Relaxed crystal structures

Tl2ZnSnSe4 (P42/mcm), relaxed in r2SCAN+rVV10:
{"group": "P4_2/mcm", "cell": {"a": 5.551, "c": 14.1}, "sites": [["Tl", "4j", 0.255, 0.255, 0.5], ["Zn", "2b", 0, 0, 0.25], ["Sn", "2d", 0.5, 0.5, 0.25], ["Se", "8o", 0.2449, 0.2449, 0.1389]]}

Tl2PdSnSe4 (I4/mcm), relaxed in r2SCAN+rVV10:
{"group": "I4/mcm", "cell": {"a": 7.872, "c": 13.924}, "sites": [["Tl", "4a", 0, 0, 0.25], ["Tl", "4c", 0, 0, 0], ["Sn", "4b", 0, 0.5, 0.25], ["Pd", "4d", 0, 0.5, 0], ["Se", "16l", 0.1636, 0.6636, 0.1227]]}

Tl2MgZrSe4 (I-42m), relaxed in r2SCAN+rVV10:
{"group": "I-42m", "cell": {"a": 8.109, "c": 6.756}, "sites": [["Tl", "4c", 0, 0.5, 0], ["Mg", "2b", 0, 0, 0.5], ["Zr", "2a", 0, 0, 0], ["Se", "8i", 0.1703, 0.1703, 0.2418]]}

Tl2ScInSe4 (I-42m), relaxed in r2SCAN+rVV10:
{"group": "I-42m", "cell": {"a": 8.097, "c": 6.759}, "sites": [["Tl", "4c", 0, 0.5, 0], ["In", "2b", 0, 0, 0.5], ["Sc", "2a", 0, 0, 0], ["Se", "8i", 0.1728, 0.1728, 0.2477]]}

Tl2PdSnSe4 (I4/mcm), relaxed in r2SCAN:
{"group": "I4/mcm", "cell": {"a": 7.998, "c": 13.998}, "sites": [["Tl", "4a", 0, 0, 0.25], ["Tl", "4c", 0, 0, 0], ["Sn", "4b", 0, 0.5, 0.25], ["Pd", "4d", 0, 0.5, 0], ["Se", "16l", 0.1606, 0.6606, 0.1227]]}
